Relaxed structures from a DFT study of an O vacancy near the interface of SiO2 on GaN(1-100)

They can include metastable forms and reference structures, such as a clean host or a free molecule. Learned potentials proposed many of the starting structures, and made any amorphous part.

A periodic cell (Ga160H8N160O139Si70), relaxed in HSE06:
537
Lattice="12.7344 10.3688 0 -12.7344 10.3688 0 -0.7418 0.9081 25.2844" pbc="T T T"
N -1.843 4.71 0.425
N -1.834 15.076 0.425
Ga -1.835 2.734 0.605
N 4.582 4.75 0.593
Ga 1.395 8.03 0.612
N -1.893 9.897 0.644
N 1.462 10.026 0.61
N -11.277 10.062 0.604
Ga -8.112 13.075 0.62
Ga -1.823 13.104 0.606
N 4.574 15.201 0.639
Ga 1.392 18.433 0.605
Ga 1.386 2.812 0.734
N -5.022 4.606 0.703
N 1.387 4.756 0.689
Ga -1.806 7.943 0.656
Ga -5.005 8.036 0.688
Ga 7.733 8.002 0.701
N 10.849 9.892 0.655
Ga 1.407 13.159 0.695
N -5.012 14.986 0.708
N 1.397 15.113 0.675
Ga -1.803 18.307 0.657
Ga 4.547 8.034 0.794
Ga -8.188 8.056 0.801
N 4.618 9.995 0.826
Ga 4.592 13.242 0.807
N -8.133 10 0.87
N -5.046 10.011 0.905
N 7.694 9.975 0.907
Ga 7.727 13.06 0.94
Ga -4.988 13.088 1.005
Ga -0.224 0.247 1.51
Ga -3.401 5.368 1.546
Ga -0.257 5.431 1.483
Ga -0.217 10.604 1.499
Ga -0.247 15.797 1.476
N -0.243 2.193 1.6
Ga 2.991 5.44 1.58
Ga 6.151 5.387 1.642
N -3.403 7.32 1.621
N -0.192 7.382 1.593
N -0.22 12.555 1.58
Ga -3.392 15.738 1.552
Ga 2.967 15.85 1.598
N -3.39 17.682 1.631
N -0.181 17.752 1.587
Ga -6.563 5.426 1.655
N 6.15 7.342 1.68
N -6.575 7.372 1.685
N 2.925 7.394 1.669
Ga -3.389 10.585 1.731
Ga 2.987 10.641 1.694
Ga 9.34 10.578 1.725
Ga -9.769 10.651 1.723
N -3.313 12.527 1.744
N 9.396 12.523 1.728
N -9.753 12.594 1.674
N 2.983 12.593 1.688
N 2.914 17.793 1.673
Ga 6.143 10.626 1.834
N -6.616 12.564 1.843
N 6.11 12.566 1.834
Ga -6.588 10.63 1.868
Ga -0.23 2.825 3.433
N -3.388 4.776 3.419
N -0.233 4.788 3.358
N 2.975 4.804 3.432
Ga -0.205 8.006 3.429
N -0.21 9.971 3.377
Ga -0.223 13.19 3.42
N -3.385 15.143 3.423
N -0.23 15.154 3.352
N 2.97 15.176 3.436
Ga -0.203 18.376 3.427
N -0.21 20.34 3.382
Ga -3.367 2.821 3.522
Ga 2.978 2.849 3.487
Ga -9.796 8.02 3.506
Ga -6.579 7.992 3.527
Ga -3.389 7.97 3.465
Ga 2.943 8.011 3.495
Ga 6.154 7.986 3.516
Ga 9.349 7.97 3.469
N -3.386 9.928 3.529
N 9.349 9.928 3.527
N -9.778 9.975 3.521
N 2.965 9.972 3.499
Ga -3.358 13.191 3.539
Ga 2.967 13.218 3.505
N -6.584 15.164 3.494
N 6.152 15.167 3.495
N -6.586 9.939 3.631
N 6.146 9.939 3.607
Ga -6.598 13.217 3.607
Ga 6.147 13.216 3.606
Ga 1.356 5.425 4.336
Ga -1.788 15.787 4.349
Ga 1.351 15.794 4.342
N -1.781 2.18 4.418
N 1.36 2.207 4.378
Ga -4.967 5.418 4.392
Ga -1.792 5.419 4.35
Ga 4.546 5.436 4.4
N -8.197 7.382 4.426
N -4.973 7.362 4.422
N -1.782 7.369 4.388
N 1.356 7.377 4.411
N 4.539 7.381 4.424
N 7.76 7.363 4.418
Ga -11.388 10.62 4.382
Ga -1.772 10.59 4.384
Ga 1.353 10.613 4.37
Ga 10.958 10.591 4.384
N -1.768 12.547 4.419
N 1.358 12.571 4.381
N 7.771 12.553 4.448
Ga -4.969 15.787 4.388
Ga 4.546 15.806 4.402
N -1.777 17.737 4.389
N 1.353 17.745 4.415
Ga -8.199 10.61 4.468
Ga -4.964 10.596 4.463
Ga 4.539 10.608 4.455
Ga 7.765 10.591 4.452
N -8.201 12.563 4.463
N -4.962 12.555 4.451
N 4.537 12.565 4.458
Ga -1.797 2.828 6.241
Ga 1.364 2.834 6.216
N -4.973 4.782 6.233
N -1.799 4.785 6.202
N 1.364 4.791 6.191
N 4.558 4.792 6.24
Ga -1.781 8.006 6.233
Ga 1.371 8.014 6.247
N -11.371 9.971 6.22
N -1.784 9.96 6.225
N 1.367 9.971 6.212
N 10.949 9.961 6.225
Ga -1.792 13.196 6.242
Ga 1.363 13.2 6.219
N -4.974 15.152 6.232
N -1.797 15.153 6.201
N 1.363 15.157 6.193
N 4.558 15.16 6.24
Ga -1.78 18.375 6.234
Ga -8.19 8.013 6.268
Ga -4.977 8.006 6.259
Ga 4.545 8.013 6.264
Ga 7.756 8.006 6.255
N -8.191 9.963 6.282
N -4.975 9.958 6.282
N 4.544 9.964 6.273
N 7.757 9.958 6.275
Ga -8.185 13.207 6.275
Ga -4.97 13.198 6.272
Ga 4.552 13.206 6.273
Ga 7.765 13.196 6.271
Ga 1.369 18.384 6.251
Ga -0.216 5.424 7.145
Ga 2.95 5.43 7.137
N -9.786 12.562 7.148
N 2.95 12.561 7.147
Ga -0.217 15.793 7.147
Ga 2.95 15.797 7.138
N -0.215 2.191 7.155
Ga -3.379 5.418 7.154
N -6.587 7.374 7.167
N -3.37 7.37 7.157
N -0.2 7.377 7.2
N 2.951 7.382 7.2
N 6.147 7.375 7.165
Ga -9.79 10.607 7.165
Ga -6.585 10.604 7.164
Ga -3.371 10.602 7.16
Ga -0.206 10.602 7.157
Ga 2.947 10.606 7.16
Ga 6.149 10.603 7.16
Ga 9.361 10.602 7.156
N -6.574 12.562 7.165
N -3.378 12.559 7.183
N -0.213 12.558 7.158
N 6.161 12.561 7.164
N 9.354 12.559 7.184
Ga -6.571 15.793 7.15
Ga -3.379 15.787 7.152
Ga 6.164 15.792 7.151
N -3.37 17.74 7.154
N -0.201 17.745 7.203
N 2.95 17.75 7.201
Ga -0.21 20.973 7.16
Ga -0.224 2.834 8.979
N -3.381 4.782 8.997
N -0.221 4.792 8.989
N 2.954 4.793 8.97
Ga -6.592 8.012 9.005
Ga -3.364 8.013 8.986
Ga 6.143 8.012 9.003
N -9.78 9.967 8.993
N -6.59 9.963 8.985
N -3.38 9.969 8.99
N -0.205 9.962 8.989
N 2.955 9.967 8.989
N 6.144 9.963 8.982
N 9.353 9.969 8.988
Ga -9.776 13.203 8.968
Ga -6.57 13.207 8.992
Ga -3.391 13.2 9.021
Ga -0.223 13.202 8.982
Ga 2.96 13.202 8.968
Ga 6.165 13.206 8.991
Ga 9.342 13.2 9.021
N -6.564 15.16 8.991
N -3.381 15.151 8.995
N -0.22 15.159 8.99
N 2.954 15.16 8.97
N 6.17 15.159 8.991
Ga -3.364 18.382 8.984
N -0.207 20.332 8.991
Ga -0.181 8.013 9.054
Ga 2.955 8.022 9.055
Ga -0.181 18.383 9.055
Ga 2.955 18.39 9.057
N -1.801 2.199 9.938
N 1.368 2.176 9.86
Ga -4.966 5.403 9.934
Ga -1.805 5.41 9.949
Ga 4.557 5.438 9.872
Ga 1.37 5.453 9.906
N -4.97 7.356 9.859
N -1.782 7.365 9.949
N 7.765 7.357 9.857
Ga -11.357 10.579 9.935
Ga -8.185 10.591 9.906
Ga -4.996 10.621 9.872
Ga -1.788 10.606 9.907
Ga 1.379 10.578 9.934
Ga 4.55 10.591 9.904
Ga 7.737 10.621 9.87
Ga 10.945 10.607 9.907
N 1.369 12.544 9.861
N -8.17 12.552 9.864
N -4.994 12.578 9.95
N -1.8 12.567 9.939
N 4.565 12.552 9.865
N 7.74 12.578 9.95
Ga -4.965 15.772 9.933
Ga -1.804 15.779 9.948
Ga 1.37 15.821 9.906
Ga 4.557 15.806 9.873
N -1.782 17.734 9.949
N -8.185 7.387 9.977
N 4.55 7.388 9.976
N 1.4 7.398 10.076
N 1.399 17.766 10.078
Ga 1.376 2.87 11.636
Ga -4.961 8.032 11.643
Ga 7.774 8.033 11.64
Ga 1.378 13.237 11.637
N 1.362 4.833 11.715
N 4.561 4.801 11.675
N -8.202 9.956 11.724
N -5.012 9.976 11.67
N -1.785 9.951 11.722
N 4.533 9.957 11.723
N 7.721 9.978 11.668
N 10.948 9.953 11.722
Ga -8.181 13.213 11.662
Ga 4.554 13.212 11.664
N 1.362 15.2 11.715
N 4.562 15.169 11.676
Ga -1.793 2.847 11.775
N -4.947 4.774 11.795
N -1.829 4.795 11.803
Ga -8.159 8.022 11.841
Ga -1.777 8.003 11.77
Ga 4.577 8.022 11.841
N -11.35 9.931 11.757
N 1.385 9.93 11.757
Ga -5.02 13.201 11.811
Ga -1.792 13.216 11.775
Ga 7.714 13.2 11.811
N -4.945 15.143 11.796
N -1.826 15.164 11.8
Ga -1.776 18.374 11.77
Ga 1.411 8.011 12.011
Ga 1.411 18.38 12.012
N -9.785 12.595 12.514
N 2.951 12.593 12.516
N -0.164 2.146 12.61
N -6.484 7.331 12.605
N 6.252 7.331 12.603
N -3.414 7.419 12.645
Ga -3.409 10.579 12.587
Ga 9.325 10.58 12.586
N -3.396 12.513 12.636
N -0.163 12.514 12.611
N 9.338 12.513 12.636
Ga -6.587 15.743 12.646
Ga 6.147 15.743 12.649
N -3.413 17.792 12.643
Ga -0.213 5.367 12.746
Ga 2.985 5.41 12.652
Ga -6.6 10.543 12.66
Ga -0.202 10.544 12.689
Ga 6.135 10.543 12.66
Ga -9.774 10.614 12.713
Ga 2.961 10.612 12.713
N -6.643 12.506 12.718
N 6.093 12.506 12.722
Ga -0.212 15.737 12.746
Ga 2.985 15.777 12.652
Ga -0.203 20.914 12.688
Ga -3.393 5.438 12.812
Ga -3.389 15.811 12.807
N -0.242 7.322 12.903
N -0.242 17.692 12.906
N 3.104 7.369 13.099
N 3.103 17.736 13.098
H -3.367 12.782 13.619
H 9.366 12.784 13.618
O 2.885 4.443 14.15
Si 0.039 2.761 14.24
O -0.186 4.339 14.246
Si -6.361 7.965 14.249
Si 6.376 7.963 14.247
Si -3.517 8.179 14.249
O -6.638 9.534 14.18
O 6.097 9.531 14.179
O -3.572 9.771 14.182
O 9.159 9.773 14.182
H -9.85 10.28 14.195
H 2.887 10.274 14.196
Si 0.042 13.131 14.24
Si -9.841 13.228 14.156
Si 2.896 13.226 14.158
O -0.176 14.71 14.245
O -6.749 14.771 14.172
O 2.887 14.81 14.151
O 5.987 14.773 14.176
Si -3.517 18.55 14.248
O -0.231 9.613 14.261
Si -6.981 13.203 14.322
Si 5.757 13.204 14.326
O -0.227 19.985 14.262
Si -0.587 8.076 14.507
Si -0.585 18.449 14.51
O -3.287 5.037 14.592
O -3.246 15.43 14.587
O 1.508 2.299 14.776
O -8.464 12.718 14.811
O 1.51 12.665 14.776
O 4.274 12.717 14.813
O -7.524 7.08 14.938
O 5.214 7.075 14.935
Si 3.639 7.485 14.879
O -4.905 7.602 14.883
O 7.831 7.6 14.882
O -2.13 7.753 14.931
Si 3.635 17.854 14.876
O -2.129 18.13 14.933
O -1.079 1.93 15.053
O -1.083 12.311 15.054
O -6.072 12.525 15.436
O 6.668 12.53 15.441
O -9.047 8.916 15.678
O 3.703 8.913 15.686
O 2.85 6.454 15.831
O 0.16 7.389 15.752
O 2.847 16.823 15.829
O 0.16 17.769 15.761
Si -3.381 4.716 16.164
Si -3.365 15.104 16.155
O -4.839 4.143 16.528
O -4.827 14.521 16.47
Si -1.369 2.302 16.594
O -2.354 3.547 16.59
Si -1.362 12.689 16.595
O -2.338 13.941 16.601
Si -5.462 13.099 16.81
Si 7.256 13.082 16.834
O -4.486 11.883 17.148
O 8.229 11.861 17.167
O 0.028 2.718 17.272
O -3.12 5.878 17.253
Si -8.838 9.161 17.283
Si 3.907 9.155 17.293
O 0.041 13.101 17.263
O -3.142 16.26 17.262
Si 0.1 7.589 17.37
O -1.958 11.429 17.403
O 10.765 11.41 17.397
Si 0.099 17.956 17.38
Si 2.785 6.412 17.46
Si 2.786 16.784 17.459
O 0.413 9.161 17.577
O 0.405 19.525 17.61
O -9.94 10.286 17.656
O 2.808 10.288 17.654
O 1.246 6.583 17.92
O 1.248 16.952 17.924
O -9.103 7.704 17.956
O 3.631 7.698 17.96
O -7.448 9.632 17.992
O 5.291 9.613 18.022
O 3.417 5.089 18.13
O 6.273 13.332 18.073
O -6.424 13.384 18.058
O 3.419 15.461 18.128
O -1.249 7.296 18.183
Si -3.369 11.472 18.193
Si 9.362 11.467 18.201
O -1.251 17.652 18.187
Si -11.285 9.983 18.505
Si 1.45 9.987 18.481
Si -2.614 6.555 18.622
Si -2.619 16.922 18.632
Si 0.439 2.502 18.816
O -3.698 10.045 18.787
O 9.042 10.05 18.823
Si 0.444 12.876 18.808
O 1.658 3.456 19.115
O -3.791 7.535 19.125
O -11.916 11.333 19.076
O 0.822 11.336 19.055
O 1.66 13.828 19.119
O -3.783 17.907 19.154
Si 3.115 4.025 19.32
O -3.309 12.619 19.333
O 9.433 12.631 19.322
Si 3.1 14.431 19.344
O -8.568 13.183 19.364
Si 5.742 12.947 19.538
Si -6.981 12.958 19.501
O 4.164 13.236 19.451
Si -7.089 9.882 19.578
Si 5.632 9.855 19.615
O 1.847 9.009 19.679
O 1.866 19.381 19.704
O -0.767 2.948 19.77
Si -4.176 8.924 19.825
O -6.65 11.418 19.792
O 6.022 11.401 19.845
O -0.77 13.309 19.758
O -2.299 5.633 19.939
Si 8.569 8.926 19.859
O -2.297 15.987 19.938
O -5.789 9.007 20.03
O 6.955 9.011 20.067
Si -2.129 2.419 20.43
Si -2.124 12.772 20.427
O -8.402 9.639 20.512
O 4.318 9.56 20.537
O -6.348 13.813 20.729
O 6.433 13.786 20.746
O 3.155 4.687 20.783
Si 2.914 8.787 20.848
O 3.073 15.149 20.779
O 3.301 7.244 20.943
Si -9.78 8.845 20.866
O -1.829 11.292 20.963
O 10.891 11.31 20.974
O 3.385 17.689 21.005
O -4.565 5.354 21.162
O 5.495 5.853 21.194
O -3.314 9.119 21.198
O 9.449 9.117 21.224
O -4.556 15.704 21.167
O 5.476 16.167 21.227
Si -2.966 5.106 21.327
Si -2.955 15.459 21.329
O -2.636 3.526 21.48
Si 3.9 5.894 21.511
O -2.624 13.879 21.484
Si -6.038 15.18 21.528
Si 6.705 15.159 21.548
Si 3.886 16.287 21.543
O -0.69 8.996 21.791
Si -2.03 9.925 21.794
O -0.637 19.414 21.78
Si -2.003 20.308 21.804
O 2.048 9.172 22.145
O -10.628 9.267 22.166
O -2.391 5.78 22.717
O -2.373 16.138 22.715
Si 0.572 9.296 22.799
Si 0.616 19.724 22.797
O 3.529 5.744 23.093
O -12.378 10.936 23.13
O 0.296 10.876 23.137
O 3.493 16.144 23.119
O -6.06 15.061 23.15
O 6.721 15.052 23.172
O -2.254 10.436 23.303
O 10.547 10.442 23.322
O 8.215 11.037 23.835
O -4.558 11.111 23.835
O 5.425 11.064 23.893
O -7.37 11.294 23.938
O 2.623 11.257 23.853
O -10.09 11.576 23.891
O -4.456 16.951 23.946
O -4.464 6.621 23.966
Si -2.858 6.474 24.114
O -7.103 6.814 24.138
O 5.638 6.816 24.143
Si -2.851 16.831 24.11
O 0.574 18.848 24.146
O 0.55 8.431 24.157
Si -5.83 5.856 24.259
Si -3.01 11.423 24.29
Si 9.744 11.408 24.298
Si 1.092 11.654 24.275
Si -11.668 11.754 24.29
Si -5.831 16.214 24.257
O -2.66 2.603 24.38
O 0.67 2.924 24.389
Si 4.049 6.582 24.366
O -2.293 7.93 24.381
O -2.649 12.98 24.376
O 0.786 13.215 24.379
Si 4.041 16.981 24.377
O -2.298 18.293 24.378
O -9.258 8.088 24.526
O 3.464 8.05 24.524
H 7.052 8.721 24.47
H -5.727 8.768 24.453
Si 6.859 11.528 24.549
Si 4.027 11.662 24.506
Si -5.892 11.621 24.573
O 4.072 13.254 24.553
Si -8.723 11.882 24.669
O 6.944 13.1 24.665
O -5.795 13.192 24.699
H 0.673 5.978 25.002
H 0.688 16.352 24.993
